Relaxed point defects in AsInMgAl2Se4 (P1)

Each is one defect in a periodic cell, named by the atoms that it adds and removes. Nearby atoms may have rearranged, and its site needn't be the most stable one. Unless it was free, the lattice is the bulk crystal's, which may come from another functional.

N in place of one Se atom (Al12As6In6Mg6NSe23, charge +1), loosely relaxed in r2SCAN+rVV10:
54
Lattice="2.2645 -10.4704 -0.0598 -9.4256 -5.1681 0.075 -2.2606 -5.2597 -12.6191" pbc="T T T"
Mg -10.63 -12.613 -12.123
Mg -5.949 -17.63 -12.028
Mg -3.495 -12.698 -11.961
Se -3.527 -17.058 -11.391
Se -1.123 -11.829 -11.446
Se -8.343 -11.873 -11.192
In -6.98 -14.111 -10.755
In 0.044 -14.075 -10.79
In -4.632 -8.837 -10.659
Se -2.129 -8.486 -10.047
Se -9.199 -8.315 -9.884
Se -4.59 -13.649 -9.848
Se -8.333 -15.236 -8.802
Se -3.533 -4.853 -8.847
Se -5.994 -9.998 -8.746
Al -2.196 -6.774 -8.383
Al -7.089 -17.182 -8.17
Al -4.68 -11.924 -8.17
Se -2.335 -11.603 -7.809
Se -9.332 -11.406 -7.72
Se -4.806 -16.743 -7.629
Mg -1.416 -13.783 -6.851
Mg -8.253 -13.593 -6.837
Mg -5.787 -8.354 -6.763
As -3.325 -7.754 -6.506
As 1.043 -12.918 -6.325
As -5.885 -12.725 -6.202
In -2.276 -9.994 -5.761
In -0.685 -4.878 -5.773
In -4.797 -15.042 -5.652
Se 0.102 -9.437 -4.818
Se -4.619 -4.521 -4.676
Al 1.165 -11.505 -4.352
Al -3.647 -6.732 -4.366
Al -5.51 -11.331 -4.22
Se -5.953 -8.855 -4.071
Se -3.213 -11.333 -3.639
Se -1.381 -6.034 -3.559
Se -8.241 -5.782 -3.539
N -4.326 -8.087 -3.313
Se -0.123 -12.584 -2.587
Se -7.063 -12.42 -2.64
Al -3.587 -9.367 -2.21
Al -6.089 -14.542 -1.895
Al -1.399 -4.241 -1.895
Se -8.494 -9.009 -1.477
Se -3.749 -14.119 -1.373
Se -1.328 -8.95 -1.425
Al -0.188 -10.951 -0.724
Al -7.201 -10.907 -0.71
As -4.883 -10.264 -0.307
As 2.131 -10.434 -0.195
Al -4.944 -5.362 -0.144
As -2.564 -5.295 -0.048

N in place of one Se atom (Al12As6In6Mg6NSe23, atomic moments summing to 0.5 μB), loosely relaxed in r2SCAN+rVV10:
54
Lattice="2.2645 -10.4704 -0.0598 -9.4256 -5.1681 0.075 -2.2606 -5.2597 -12.6191" pbc="T T T"
Mg -10.66 -12.605 -12.094
Mg -5.966 -17.63 -12.03
Mg -3.516 -12.688 -12
Se -3.537 -17.071 -11.413
Se -1.144 -11.843 -11.447
Se -8.347 -11.87 -11.22
In -7.001 -14.114 -10.756
In 0.033 -14.09 -10.769
In -4.624 -8.84 -10.655
Se -2.14 -8.457 -10.007
Se -4.597 -13.647 -9.879
Se -9.211 -8.291 -9.878
Se -8.348 -15.244 -8.81
Se -5.977 -10.029 -8.755
Se -3.566 -4.866 -8.85
Al -2.192 -6.744 -8.3
Al -4.662 -11.954 -8.162
Al -7.097 -17.17 -8.13
Se -4.796 -16.729 -7.652
Se -2.314 -11.711 -7.742
Se -9.345 -11.397 -7.705
Mg -8.298 -13.566 -6.873
Mg -1.27 -13.892 -6.788
Mg -5.87 -8.387 -6.748
As -3.401 -7.789 -6.513
As -8.278 -18.172 -6.223
As -5.913 -12.74 -6.218
In -2.326 -10.01 -5.772
In -4.781 -15.034 -5.66
In -9.305 -9.929 -5.486
Se 0.059 -9.439 -4.854
Se -4.631 -4.528 -4.656
Al 1.16 -11.493 -4.416
Al -3.63 -6.734 -4.374
Al -5.595 -11.293 -4.256
Se -6.02 -8.835 -4.084
Se -3.289 -11.326 -3.642
Se -1.381 -5.97 -3.633
Se -8.257 -5.76 -3.55
N -4.361 -8.046 -3.292
Se -0.12 -12.565 -2.618
Se -7.089 -12.419 -2.635
Al -3.629 -9.351 -2.227
Al -1.425 -4.26 -1.955
Al -6.108 -14.539 -1.899
Se -3.769 -14.112 -1.377
Se -8.529 -8.996 -1.444
Se -1.357 -8.96 -1.444
Al -0.209 -10.956 -0.752
Al -7.232 -10.902 -0.71
As -4.909 -10.266 -0.312
As 2.106 -10.429 -0.197
Al -4.948 -5.37 -0.178
As -2.571 -5.273 -0.065
